Relaxed structures from a DFT study of Rh on Si's site at the 90° Shockley partial in Si (Fd-3m)

They can include metastable forms and reference structures, such as a clean host or a free molecule. Learned potentials proposed many of the starting structures, and made any amorphous part.

The defect in the dipole's cell (RhSi575, net moment 1 μB), relaxed in r2SCAN:
576
Lattice="18.8602 -18.9094 0.0129 21.0645 18.9094 -0.0214 0 0 15.3992" pbc="T T T"
Si 19.638 -16.148 0.03
Si 21.828 -15.345 0.026
Si 15.063 -13.001 0.022
Si 21.74 -12.986 0.017
Si 17.286 -12.206 0.022
Si 23.927 -12.152 0.012
Si 10.549 -9.871 0.02
Si 17.26 -9.839 0.015
Si 23.909 -9.807 0.005
Si 19.486 -9.053 0.011
Si 19.521 -6.691 0.008
Si 8.259 -5.886 0.014
Si 15.07 -5.897 0.005
Si 21.75 -5.901 0.002
Si 28.371 -5.872 0.007
Si 34.783 -3.617 0.017
Si 8.183 -3.512 0.004
Si 15.169 -3.53 0.003
Si 21.86 -3.541 0
Si 28.47 -3.508 -0.003
Si 3.676 -2.759 0.029
Si 17.444 -2.756 0
Si 17.743 -0.406 0.008
Si 36.633 -0.422 0.022
Si 1.075 0.397 0.048
Si 34.364 0.351 0.031
Si 20.264 2.746 -0.001
Si 33.993 2.705 0.029
Si 7.339 2.792 0.005
Si 13.744 2.896 0.014
Si 29.344 3.409 0.035
Si 22.515 3.539 -0.003
Si 36.21 3.542 0.015
Si 15.953 3.608 0.002
Si 29.368 5.81 0.018
Si 16.014 5.945 0.006
Si 22.62 5.898 -0.001
Si 31.609 6.636 0.007
Si 18.226 6.711 0
Si 24.865 6.671 0.002
Si 24.894 9.039 0.003
Si 18.246 9.057 0.006
Si 13.844 9.841 0.021
Si 20.455 9.848 0
Si 27.13 9.82 0.015
Si 20.419 12.204 0.004
Si 27.104 12.198 0.006
Si 16.008 12.956 0.005
Si 22.63 12.991 0.002
Si 22.531 15.35 0.006
Si 18.089 16.134 0.015
Si 30.633 -2.541 0.123
Si 3.342 -0.401 0.092
Si 7.627 0.428 0.078
Si 13.811 12.178 0.054
Si 13.348 0.614 0.261
Rh 31.436 -0.392 0.549
Si 11.134 0.618 1.256
Si 11.719 -3.426 1.808
Si 27.724 -0.466 1.848
Si 23.337 0.384 1.845
Si 10.578 2.87 1.76
Si 18.42 -12.989 1.944
Si 25.026 -12.954 1.922
Si 13.899 -12.252 1.947
Si 20.629 -12.198 1.939
Si 13.895 -9.861 1.934
Si 20.599 -9.841 1.932
Si 27.192 -9.807 1.9
Si 16.134 -9.061 1.942
Si 29.409 -9.073 1.917
Si 9.431 -9.046 1.946
Si 22.807 -9.041 1.93
Si 16.169 -6.684 1.941
Si 22.84 -6.692 1.925
Si 29.408 -6.749 1.917
Si 9.435 -6.641 1.934
Si 18.416 -5.906 1.935
Si 25.056 -5.91 1.914
Si 11.686 -5.826 1.872
Si 25.152 -3.563 1.911
Si 18.523 -3.541 1.935
Si 20.775 -2.751 1.921
Si 27.371 -2.8 1.924
Si 14.057 -2.701 1.907
Si 33.331 -0.596 1.941
Si 21.06 -0.4 1.903
Si 37.689 0.403 1.937
Si 23.63 2.734 1.907
Si 4.075 2.762 1.941
Si 16.967 2.757 1.931
Si 32.743 3.392 1.944
Si 19.195 3.545 1.926
Si 25.926 3.478 1.901
Si 6.226 3.611 1.908
Si 12.711 3.733 1.918
Si 32.727 5.802 1.932
Si 19.297 5.901 1.925
Si 25.993 5.856 1.913
Si 12.733 6.041 1.926
Si 14.947 6.747 1.93
Si 21.522 6.695 1.923
Si 8.344 6.777 1.859
Si 28.27 9.017 1.937
Si 14.948 9.076 1.939
Si 21.555 9.055 1.927
Si 17.151 9.85 1.93
Si 23.781 9.842 1.925
Si 17.113 12.193 1.935
Si 23.755 12.207 1.929
Si 19.307 12.987 1.931
Si 25.979 13.004 1.93
Si 19.205 15.338 1.933
Si 21.393 16.142 1.928
Si 21.067 18.5 1.938
Si 16.315 -16.145 1.954
Si 18.519 -15.346 1.954
Si 31.582 -5.929 1.991
Si 31.549 -3.575 2.027
Si 4.831 -3.538 1.957
Si 33.766 -2.876 1.992
Si 7.055 -2.707 1.962
Si 14.528 -0.372 2.006
Si 4.473 0.414 2.011
Si 16.747 0.402 1.954
Si 30.443 2.553 1.969
Si 28.256 6.614 1.953
Si 6.787 -0.341 2.113
Si 30.005 0.17 2.236
Si 11.231 -0.341 3.464
Si 26.575 0.348 3.722
Si 9.467 3.686 3.695
Si 26.092 -9.066 3.834
Si 26.099 -6.739 3.841
Si 12.792 -6.633 3.827
Si 28.314 -6.032 3.843
Si 21.752 -5.902 3.848
Si 28.342 -3.727 3.843
Si 21.859 -3.546 3.84
Si 24.089 -2.759 3.83
Si 10.658 -2.649 3.756
Si 24.339 -0.408 3.793
Si 34.356 0.364 3.808
Si 20.275 2.747 3.846
Si 13.684 2.785 3.824
Si 22.527 3.537 3.831
Si 22.63 5.901 3.84
Si 9.45 6.013 3.761
Si 18.208 6.688 3.848
Si 24.878 6.677 3.834
Si 11.642 6.782 3.846
Si 11.637 9.103 3.849
Si 24.911 9.054 3.843
Si 27.146 12.247 3.849
Si 19.642 -16.146 3.88
Si 21.83 -15.343 3.877
Si 15.071 -13.003 3.868
Si 21.733 -12.991 3.865
Si 17.293 -12.208 3.868
Si 23.926 -12.193 3.857
Si 10.547 -9.876 3.867
Si 17.266 -9.844 3.862
Si 23.892 -9.849 3.852
Si 19.491 -9.057 3.858
Si 12.775 -9.033 3.851
Si 19.527 -6.697 3.853
Si 15.054 -5.87 3.864
Si 8.322 -5.806 3.867
Si 34.829 -3.632 3.914
Si 15.128 -3.492 3.868
Si 8.308 -3.39 3.859
Si 3.653 -2.768 3.873
Si 17.422 -2.742 3.861
Si 3.326 -0.408 3.88
Si 17.725 -0.392 3.913
Si 36.628 -0.414 3.853
Si 1.089 0.403 3.863
Si 13.429 0.427 3.899
Si 19.998 0.395 3.857
Si 27.009 2.677 3.851
Si 34 2.716 3.854
Si 7.294 2.894 3.859
Si 29.358 3.356 3.929
Si 36.219 3.542 3.854
Si 15.901 3.556 3.851
Si 29.371 5.777 3.891
Si 15.991 5.909 3.853
Si 31.609 6.629 3.859
Si 18.236 9.039 3.85
Si 13.849 9.845 3.862
Si 20.445 9.836 3.852
Si 27.151 9.853 3.852
Si 13.829 12.175 3.88
Si 20.412 12.192 3.855
Si 16.027 12.945 3.88
Si 22.619 12.983 3.852
Si 22.515 15.34 3.853
Si 18.116 16.142 3.866
Si 30.476 -2.862 4.012
Si 7.697 0.603 4.129
Si 29.934 -0.612 4.524
Si 9.903 0.608 5.127
Si 27.716 -0.612 5.505
Si 10.444 2.853 5.627
Si 11.709 -3.435 5.741
Si 27.307 -2.893 5.747
Si 23.316 0.399 5.734
Si 8.356 6.75 5.712
Si 16.304 -16.152 5.806
Si 18.511 -15.354 5.806
Si 18.415 -12.995 5.797
Si 25.022 -12.944 5.796
Si 13.941 -12.206 5.791
Si 20.623 -12.206 5.793
Si 13.916 -9.83 5.775
Si 20.589 -9.85 5.786
Si 27.195 -9.827 5.755
Si 9.429 -9.051 5.791
Si 22.797 -9.058 5.777
Si 29.401 -9.061 5.787
Si 16.151 -9.047 5.784
Si 16.182 -6.679 5.778
Si 22.821 -6.711 5.775
Si 29.401 -6.739 5.791
Si 9.433 -6.649 5.789
Si 31.607 -5.998 5.834
Si 18.427 -5.904 5.777
Si 25.032 -5.941 5.765
Si 11.68 -5.833 5.766
Si 4.815 -3.554 5.788
Si 25.098 -3.605 5.763
Si 18.535 -3.545 5.773
Si 20.787 -2.751 5.766
Si 33.715 -2.797 5.806
Si 7.024 -2.709 5.776
Si 14.018 -2.695 5.817
Si 21.073 -0.402 5.769
Si 33.454 -0.432 5.785
Si 4.309 0.406 5.834
Si 16.59 0.409 5.838
Si 37.73 0.402 5.765
Si 23.609 2.748 5.761
Si 4.076 2.771 5.79
Si 16.954 2.753 5.779
Si 19.19 3.538 5.768
Si 25.887 3.517 5.752
Si 32.862 3.51 5.8
Si 6.234 3.629 5.804
Si 12.657 3.587 5.75
Si 12.701 5.933 5.756
Si 19.295 5.897 5.772
Si 25.977 5.883 5.765
Si 32.784 5.882 5.783
Si 28.237 6.642 5.785
Si 14.912 6.705 5.775
Si 21.524 6.685 5.767
Si 14.932 9.047 5.784
Si 21.555 9.046 5.773
Si 28.262 9.034 5.777
Si 17.146 9.809 5.781
Si 23.781 9.83 5.77
Si 17.124 12.148 5.787
Si 23.75 12.196 5.773
Si 19.308 12.982 5.782
Si 25.971 12.99 5.773
Si 19.22 15.339 5.788
Si 21.408 16.143 5.785
Si 21.121 18.508 5.781
Si 31.584 -3.678 5.882
Si 6.52 -0.375 5.89
Si 14.266 -0.333 5.944
Si 30.644 2.664 5.874
Si 31.259 0.362 6.164
Si 9.808 -0.373 7.314
Si 26.751 0.332 7.494
Si 10.406 -2.681 7.599
Si 24.44 -0.409 7.614
Si 27.021 2.69 7.647
Si 9.463 3.675 7.588
Si 9.44 5.998 7.639
Si 19.64 -16.15 7.733
Si 21.829 -15.348 7.728
Si 15.07 -12.996 7.723
Si 21.737 -12.991 7.718
Si 17.292 -12.202 7.723
Si 23.923 -12.161 7.713
Si 10.548 -9.866 7.719
Si 17.262 -9.836 7.715
Si 23.899 -9.819 7.705
Si 12.784 -9.053 7.701
Si 19.488 -9.052 7.711
Si 26.107 -9.037 7.68
Si 12.815 -6.667 7.677
Si 19.52 -6.69 7.708
Si 26.129 -6.698 7.691
Si 8.258 -5.886 7.713
Si 15.071 -5.895 7.705
Si 21.748 -5.901 7.701
Si 28.342 -5.931 7.71
Si 28.385 -3.587 7.711
Si 34.809 -3.637 7.705
Si 8.182 -3.512 7.704
Si 15.17 -3.529 7.702
Si 21.854 -3.542 7.697
Si 3.68 -2.761 7.732
Si 17.444 -2.755 7.698
Si 24.088 -2.753 7.683
Si 17.743 -0.405 7.704
Si 36.726 -0.413 7.705
Si 19.984 0.397 7.678
Si 34.516 0.369 7.682
Si 20.263 2.747 7.695
Si 34.015 2.706 7.732
Si 7.337 2.79 7.705
Si 13.743 2.897 7.713
Si 29.33 3.432 7.719
Si 22.514 3.54 7.688
Si 36.224 3.549 7.721
Si 15.952 3.611 7.701
Si 29.36 5.827 7.707
Si 16.012 5.949 7.703
Si 22.619 5.899 7.695
Si 31.607 6.642 7.703
Si 11.645 6.741 7.678
Si 18.227 6.706 7.701
Si 24.864 6.673 7.693
Si 24.893 9.04 7.699
Si 11.643 9.062 7.683
Si 18.248 9.051 7.709
Si 13.85 9.822 7.718
Si 20.456 9.845 7.701
Si 27.13 9.819 7.706
Si 13.829 12.152 7.747
Si 20.422 12.2 7.707
Si 27.103 12.197 7.701
Si 16.023 12.938 7.7
Si 22.632 12.989 7.704
Si 22.536 15.349 7.709
Si 18.106 16.132 7.709
Si 30.6 -2.86 7.837
Si 3.349 -0.402 7.801
Si 1.087 0.397 7.764
Si 7.622 0.426 7.779
Si 13.349 0.614 7.96
Si 31.145 -0.619 8.335
Si 11.135 0.617 8.955
Si 33.319 -0.61 9.427
Si 11.719 -3.425 9.508
Si 27.575 -0.426 9.529
Si 23.313 0.39 9.543
Si 10.578 2.869 9.46
Si 18.419 -12.99 9.646
Si 25.022 -12.96 9.624
Si 13.892 -12.257 9.645
Si 20.627 -12.199 9.641
Si 13.891 -9.864 9.634
Si 20.596 -9.842 9.633
Si 27.186 -9.82 9.602
Si 16.131 -9.063 9.642
Si 29.404 -9.097 9.619
Si 9.43 -9.043 9.645
Si 22.805 -9.043 9.631
Si 29.398 -6.779 9.621
Si 16.167 -6.686 9.641
Si 22.834 -6.692 9.625
Si 9.435 -6.639 9.633
Si 18.414 -5.907 9.635
Si 25.05 -5.909 9.615
Si 11.687 -5.824 9.571
Si 25.139 -3.557 9.611
Si 18.52 -3.542 9.635
Si 33.746 -2.9 9.645
Si 20.771 -2.752 9.62
Si 27.354 -2.786 9.634
Si 14.058 -2.7 9.607
Si 21.044 -0.4 9.601
Si 23.618 2.739 9.604
Si 4.073 2.759 9.643
Si 16.968 2.759 9.63
Si 32.725 3.381 9.639
Si 19.197 3.543 9.626
Si 25.909 3.491 9.594
Si 6.225 3.607 9.61
Si 12.712 3.732 9.619
Si 32.716 5.798 9.627
Si 19.299 5.899 9.627
Si 25.986 5.867 9.609
Si 12.734 6.04 9.627
Si 28.247 6.629 9.646
Si 14.949 6.744 9.633
Si 21.524 6.692 9.623
Si 8.341 6.767 9.56
Si 28.265 9.027 9.633
Si 14.95 9.073 9.646
Si 21.556 9.053 9.628
Si 17.153 9.845 9.632
Si 23.782 9.839 9.626
Si 17.115 12.188 9.638
Si 23.755 12.205 9.631
Si 19.308 12.986 9.633
Si 25.979 13.001 9.631
Si 19.206 15.338 9.635
Si 21.394 16.14 9.633
Si 16.317 -16.149 9.66
Si 18.52 -15.348 9.658
Si 31.595 -6.023 9.707
Si 4.832 -3.541 9.659
Si 7.055 -2.708 9.664
Si 14.532 -0.371 9.706
Si 4.472 0.411 9.721
Si 16.752 0.403 9.654
Si 37.692 0.399 9.659
Si 30.37 2.652 9.705
Si 21.069 18.498 9.656
Si 31.575 -3.705 9.763
Si 6.787 -0.342 9.818
Si 29.765 0.35 9.914
Si 11.234 -0.341 11.164
Si 26.502 0.376 11.435
Si 9.468 3.685 11.396
Si 26.088 -9.07 11.533
Si 26.091 -6.743 11.54
Si 12.792 -6.633 11.527
Si 28.305 -6.042 11.54
Si 21.747 -5.905 11.55
Si 28.326 -3.737 11.541
Si 21.852 -3.549 11.542
Si 24.078 -2.758 11.534
Si 10.659 -2.648 11.456
Si 24.289 -0.403 11.503
Si 36.531 -0.423 11.531
Si 34.202 0.323 11.464
Si 20.275 2.746 11.548
Si 33.967 2.693 11.547
Si 13.686 2.785 11.525
Si 22.527 3.536 11.536
Si 22.631 5.9 11.543
Si 9.45 6.01 11.463
Si 24.878 6.677 11.539
Si 11.642 6.777 11.548
Si 24.911 9.053 11.546
Si 19.64 -16.149 11.584
Si 21.828 -15.345 11.579
Si 15.056 -13.018 11.567
Si 21.731 -12.994 11.566
Si 17.281 -12.219 11.568
Si 23.924 -12.196 11.558
Si 10.545 -9.875 11.566
Si 17.26 -9.852 11.562
Si 23.889 -9.852 11.553
Si 19.486 -9.062 11.558
Si 12.773 -9.034 11.55
Si 19.522 -6.701 11.554
Si 15.054 -5.871 11.564
Si 8.322 -5.807 11.568
Si 34.806 -3.614 11.597
Si 15.128 -3.492 11.568
Si 8.31 -3.391 11.56
Si 3.651 -2.77 11.576
Si 17.423 -2.742 11.562
Si 3.319 -0.411 11.592
Si 17.727 -0.391 11.616
Si 1.079 0.399 11.581
Si 13.432 0.427 11.599
Si 20.001 0.394 11.565
Si 26.975 2.702 11.552
Si 7.295 2.893 11.56
Si 36.196 3.523 11.551
Si 15.903 3.556 11.552
Si 29.348 5.822 11.6
Si 15.992 5.909 11.556
Si 31.601 6.629 11.558
Si 18.209 6.689 11.551
Si 18.235 9.04 11.555
Si 11.637 9.098 11.554
Si 13.852 9.831 11.579
Si 20.445 9.836 11.554
Si 27.151 9.853 11.555
Si 13.831 12.157 11.615
Si 20.41 12.193 11.559
Si 27.147 12.246 11.551
Si 16.017 12.956 11.571
Si 22.618 12.982 11.555
Si 22.512 15.339 11.557
Si 18.099 16.146 11.558
Si 30.468 -2.892 11.685
Si 29.305 3.428 11.65
Si 7.702 0.602 11.83
Si 29.87 -0.641 12.057
Si 9.907 0.607 12.827
Si 27.695 -0.616 13.162
Si 10.446 2.852 13.328
Si 11.71 -3.435 13.441
Si 27.307 -2.893 13.449
Si 8.357 6.753 13.412
Si 16.286 -16.159 13.503
Si 18.498 -15.362 13.504
Si 18.407 -13.001 13.497
Si 25.023 -12.942 13.496
Si 13.925 -12.221 13.49
Si 20.618 -12.21 13.492
Si 20.587 -9.853 13.486
Si 13.908 -9.841 13.474
Si 27.195 -9.822 13.455
Si 9.429 -9.052 13.493
Si 16.144 -9.054 13.484
Si 22.796 -9.059 13.477
Si 29.4 -9.055 13.488
Si 16.179 -6.684 13.478
Si 22.821 -6.712 13.476
Si 29.397 -6.732 13.492
Si 9.434 -6.65 13.489
Si 31.589 -5.959 13.545
Si 18.424 -5.907 13.478
Si 25.031 -5.939 13.466
Si 11.68 -5.833 13.466
Si 4.816 -3.556 13.489
Si 25.097 -3.604 13.463
Si 18.534 -3.547 13.474
Si 20.786 -2.753 13.471
Si 33.688 -2.806 13.499
Si 7.025 -2.71 13.477
Si 14.018 -2.695 13.517
Si 33.313 -0.469 13.506
Si 21.074 -0.403 13.483
Si 4.315 0.407 13.534
Si 16.592 0.408 13.541
Si 23.318 0.397 13.465
Si 37.639 0.386 13.462
Si 23.606 2.748 13.471
Si 4.078 2.772 13.49
Si 16.956 2.751 13.48
Si 19.192 3.538 13.47
Si 25.881 3.517 13.472
Si 32.823 3.476 13.496
Si 6.235 3.631 13.504
Si 12.659 3.587 13.452
Si 12.702 5.933 13.459
Si 19.296 5.897 13.474
Si 25.976 5.884 13.474
Si 32.766 5.858 13.481
Si 14.914 6.702 13.481
Si 21.525 6.685 13.469
Si 28.232 6.653 13.506
Si 14.932 9.043 13.498
Si 21.555 9.046 13.475
Si 28.259 9.04 13.487
Si 17.141 9.822 13.48
Si 23.782 9.829 13.473
Si 17.111 12.166 13.488
Si 23.75 12.195 13.474
Si 19.299 12.988 13.482
Si 25.972 12.988 13.475
Si 19.201 15.346 13.487
Si 21.394 16.145 13.485
Si 21.066 18.504 13.482
Si 31.537 -3.627 13.616
Si 6.524 -0.375 13.59
Si 14.268 -0.333 13.644
Si 30.583 2.644 13.552
Si 31.053 0.298 13.758
Si 9.811 -0.374 15.013
Si 26.827 0.309 15.219
Si 10.407 -2.682 15.299
Si 24.487 -0.414 15.326
Si 9.464 3.678 15.287
Si 9.441 6.002 15.339
Si 12.783 -9.055 15.401
Si 26.119 -9.014 15.378
Si 12.814 -6.669 15.377
Si 26.155 -6.667 15.389
Si 24.097 -2.754 15.387
Si 19.984 0.396 15.386
Si 27.037 2.674 15.354
Si 11.645 6.746 15.378
Si 11.641 9.069 15.384
